Relaxed surfaces of Mg2ZrPbO6 (R-3)

Miller indices refer to the conventional cell with roughly a = 5.4 Å, c = 28.7 Å. A slab's termination, or an adsorbate's site, needn't be the most stable one. Unless it was free, the lattice is the bulk crystal's, which may come from another functional.

A (0001) slab (8 Mg, 24 O, 4 Pb and 4 Zr atoms), relaxed in r2SCAN with the first 21 atoms held:
40
Lattice="5.3808 0 0 -2.6904 4.6599 0 0 0 33.3791" pbc="T T F"
Mg 0 0 11.719
Mg 2.69 1.553 12.306
O 0.783 1.408 13.195
O -1.863 3.278 13.195
O 1.08 4.634 13.195
Zr 0 3.107 13.991
Zr 0 0 14.712
O -0.783 1.699 15.507
O 1.611 3.132 15.507
O -0.828 4.489 15.507
Mg 2.69 1.553 16.396
Mg 0 3.107 16.983
O 3.444 0.146 17.864
O 1.094 1.604 17.864
O 3.533 2.91 17.864
Pb 0 0 18.715
Pb 2.69 1.553 19.47
O -0.754 1.408 20.321
O 1.848 3.303 20.321
O -1.094 4.609 20.321
Mg 0 3.107 21.202
Mg 0 0 8.088
O 0.831 1.676 8.348
O -1.655 3.102 8.348
O 0.823 4.542 8.348
Pb 2.69 1.553 9.297
Pb 0 3.107 9.807
O 1.841 0.152 10.811
O 4.328 1.518 10.811
O 1.902 2.989 10.811
Mg 0 0 21.765
O 0.844 1.696 22.704
O -1.643 3.081 22.704
O 0.799 4.543 22.704
Zr 2.69 1.553 23.62
Zr 0 3.107 24.157
O 1.879 0.088 24.978
O 4.365 1.584 24.978
O 1.827 2.988 24.978
Mg 0 0 25.219

A (1 0 -1 10) slab (20 Mg, 60 O, 10 Pb and 10 Zr atoms), relaxed in r2SCAN:
100
Lattice="5.3808 0 0 0 18.1989 0 0 0 27.0143" pbc="T T F"
O 2.379 2.456 7.323
O 5.109 11.627 7.509
O 0.96 8.103 7.937
O 3.679 17.057 7.897
Pb 2.666 0.611 8.243
Mg 0.17 6.36 8.228
Zr 5.345 9.808 8.318
Mg 2.8 15.395 8.28
O 4.668 4.569 8.449
O 1.848 13.692 8.593
O 0.773 0.082 8.868
O 3.572 9.302 8.89
Pb 2.786 3.726 8.962
Zr 0.089 12.851 9.026
O 1.765 5.625 9.115
O 4.392 14.638 9.175
Mg 2.624 7.546 9.279
Mg 5.308 16.549 9.387
O 3.603 1.76 9.792
O 0.841 10.874 9.78
O 4.513 6.795 9.907
O 1.901 15.887 10.029
Mg 0.059 1.167 10.412
O 1.154 2.911 10.352
Mg 2.732 10.343 10.435
O 3.813 12.133 10.387
Pb 0.024 4.687 10.536
Zr 2.711 13.812 10.583
O 1.888 8.372 10.945
O 4.514 17.439 11.022
O 3.468 4.151 11.175
O 0.872 13.263 11.155
Pb 5.336 7.777 11.585
Zr 2.655 16.87 11.633
O 1.617 0.406 11.737
Mg 2.735 2.212 11.696
O 4.288 9.616 11.739
Mg 0.028 11.361 11.694
O 3.482 14.881 12.136
O 0.839 5.776 12.163
O 4.625 1.626 12.432
O 1.867 10.73 12.361
Mg 2.699 5.147 12.804
Mg 0.012 14.31 12.808
O 3.765 6.899 12.911
O 1.064 16.114 12.913
Pb 2.661 8.719 13.03
Zr 5.353 17.843 13.021
O 4.639 12.37 13.323
O 1.87 3.23 13.365
O 3.51 17.259 13.649
O 0.742 8.119 13.691
Zr 0.028 2.646 13.993
Pb 2.719 11.77 13.984
O 4.316 4.374 14.101
O 1.616 13.59 14.104
Mg 5.369 6.179 14.206
Mg 2.682 15.341 14.21
O 0.755 0.664 14.583
O 3.514 9.759 14.653
O 1.899 5.608 14.879
O 4.542 14.713 14.851
Mg 2.646 0.078 15.318
O 3.764 1.884 15.277
Mg 5.353 9.128 15.32
O 1.092 10.873 15.276
Zr 2.725 3.619 15.381
Pb 0.044 12.711 15.429
O 1.913 16.338 15.839
O 4.508 7.225 15.859
O 0.867 3.05 15.993
O 3.493 12.117 16.069
Zr 2.67 6.677 16.431
Pb 5.356 15.802 16.478
Mg 5.321 1.123 16.602
O 1.567 8.356 16.628
Mg 2.649 10.146 16.579
O 4.227 17.578 16.662
O 3.48 4.602 16.985
O 0.868 13.694 17.107
O 1.778 0.53 17.223
O 4.54 9.614 17.234
Mg 0.073 3.939 17.628
Mg 2.756 12.943 17.735
O 0.988 5.851 17.839
O 3.616 14.864 17.899
Zr 5.292 7.638 17.989
O 4.607 2.208 18.146
O 1.809 11.187 18.124
Pb 2.595 16.763 18.053
O 3.533 6.797 18.422
O 0.713 15.92 18.566
Mg 2.58 5.094 18.734
Zr 0.036 10.681 18.696
Pb 2.714 1.679 18.771
Mg 5.211 14.129 18.786
O 1.702 3.432 19.117
O 4.42 12.386 19.077
O 0.272 8.862 19.505
O 3.002 18.033 19.691

A (10-14) slab (12 Mg, 36 O, 6 Pb and 6 Zr atoms), relaxed in r2SCAN:
60
Lattice="5.3808 0 0 0 11.3372 0 0 0 25.1974" pbc="T T F"
O 3.489 5.336 7.538
O 4.589 8.279 7.536
O 3.524 11.132 7.592
O 4.508 2.615 7.661
Pb 2.78 7.255 7.832
Zr 2.86 1.597 7.953
Mg 5.227 4.49 8.028
Mg 5.22 10.202 8.002
O 1.598 8.916 8.545
O 1.581 3.194 8.637
O 1.053 6.008 8.599
O 1.052 0.422 8.655
Mg 2.649 10.456 9.423
Zr 0.094 1.999 9.519
Mg 2.664 4.791 9.479
Pb 0.007 7.619 9.517
O 3.519 1.293 9.858
O 4.592 4.046 9.938
O 3.437 6.845 9.914
O 4.524 9.717 9.86
O 0.805 2.234 11.407
O 1.854 5.028 11.434
O 1.935 10.737 11.364
O 0.851 7.877 11.454
Mg 2.702 1.413 11.779
Zr 5.379 4.274 11.771
Mg 2.694 7.009 11.794
Pb 0 9.949 11.765
O 4.283 0.212 12.61
O 3.776 3.007 12.603
O 4.295 5.777 12.594
O 3.789 8.571 12.587
Mg 5.377 1.774 13.404
Zr 2.692 4.509 13.427
Mg 5.369 7.37 13.419
Pb 2.691 10.171 13.433
O 1.84 0.907 13.743
O 0.837 3.755 13.763
O 1.885 6.549 13.79
O 0.756 9.384 13.834
O 4.634 1.939 15.284
O 3.479 4.737 15.259
O 4.552 7.491 15.339
O 3.547 10.404 15.338
Pb 2.683 1.165 15.68
Mg 0.027 3.993 15.719
Zr 2.596 6.785 15.679
Mg 0.041 9.665 15.774
O 1.639 8.362 16.542
O 1.637 2.775 16.598
O 1.11 5.589 16.56
O 1.093 11.205 16.652
Mg 2.845 4.293 17.169
Zr 5.212 7.187 17.245
Mg 2.851 9.919 17.195
Pb 5.291 1.529 17.366
O 3.563 6.169 17.536
O 4.547 8.989 17.605
O 3.482 0.505 17.661
O 4.582 3.447 17.659

A (10-17) slab (16 Mg, 48 O, 8 Pb and 8 Zr atoms), relaxed in r2SCAN:
80
Lattice="5.3808 0 0 -2.6904 14.4275 0 0 0 27.2325" pbc="T T F"
O -0.728 6.175 7.655
Mg 0.164 7.96 7.772
O 0.981 9.704 7.775
O -0.294 13.241 7.906
Pb 2.843 5.228 8.259
Zr -0.028 11.341 8.428
O 3.54 3.31 8.461
O 1.773 7.055 8.495
O -1.798 10.731 8.919
Mg 2.624 8.968 9.003
Mg -0.108 2.559 9.154
O 4.488 0.686 9.338
O 1.08 4.228 9.281
O -0.844 8.092 9.516
Zr 0.037 14.253 9.595
Pb 0.026 5.97 9.829
O 1.586 1.516 10.023
O 0.83 12.147 10.039
O 3.454 5.352 10.379
Mg 2.683 3.243 10.492
Mg 2.724 11.532 10.605
O 1.89 9.477 10.786
O -1.591 13.297 10.845
O 4.603 2.679 11.115
Zr 0.008 0.533 11.247
Pb -0.043 8.827 11.351
O 0.857 6.748 11.587
O -1.103 10.601 11.778
O 0.842 14.312 11.762
Mg 0.021 12.347 11.985
Mg 2.699 6.007 12.164
O 1.853 4.013 12.313
O 3.775 7.725 12.497
O 1.85 11.575 12.561
Zr 0.002 3.347 12.838
Pb 2.661 9.49 12.914
O 0.789 1.309 13.005
O 4.306 5.034 13.257
Mg 2.7 0.62 13.546
O 0.745 8.789 13.463
Mg -0.01 6.784 13.686
O -0.745 13.043 13.769
O 3.765 2.37 13.975
O 1.901 6.094 14.227
Pb 2.719 12.341 14.318
Zr 2.689 4.057 14.395
O -1.85 10.257 14.672
O 1.606 14.106 14.736
O 0.837 3.391 14.92
Mg -0.009 1.397 15.068
Mg -0.021 9.484 15.247
O -0.842 7.519 15.471
O 1.103 11.23 15.455
O 1.834 0.656 15.645
Pb 0.043 13.005 15.881
Zr 2.683 6.871 15.986
O 3.469 4.725 16.118
O 1.591 8.534 16.388
O -1.89 12.354 16.446
Mg 2.657 10.3 16.627
Mg 0.008 4.16 16.74
O 4.618 2.052 16.853
O 1.104 5.888 17.21
O -0.83 9.684 17.193
Pb 2.665 1.434 17.404
Zr -0.037 7.578 17.638
O 0.844 13.739 17.717
O 3.583 6.718 17.894
O 1.611 3.176 17.951
Mg 2.798 4.845 18.079
Mg 2.757 12.863 18.229
O 1.798 11.101 18.314
O 0.917 0.348 18.737
O 4.531 4.094 18.771
Zr 0.028 10.49 18.805
Pb -0.153 2.176 18.974
O 0.294 8.59 19.326
O -0.981 12.128 19.457
Mg -0.164 13.871 19.46
O 3.418 1.229 19.577
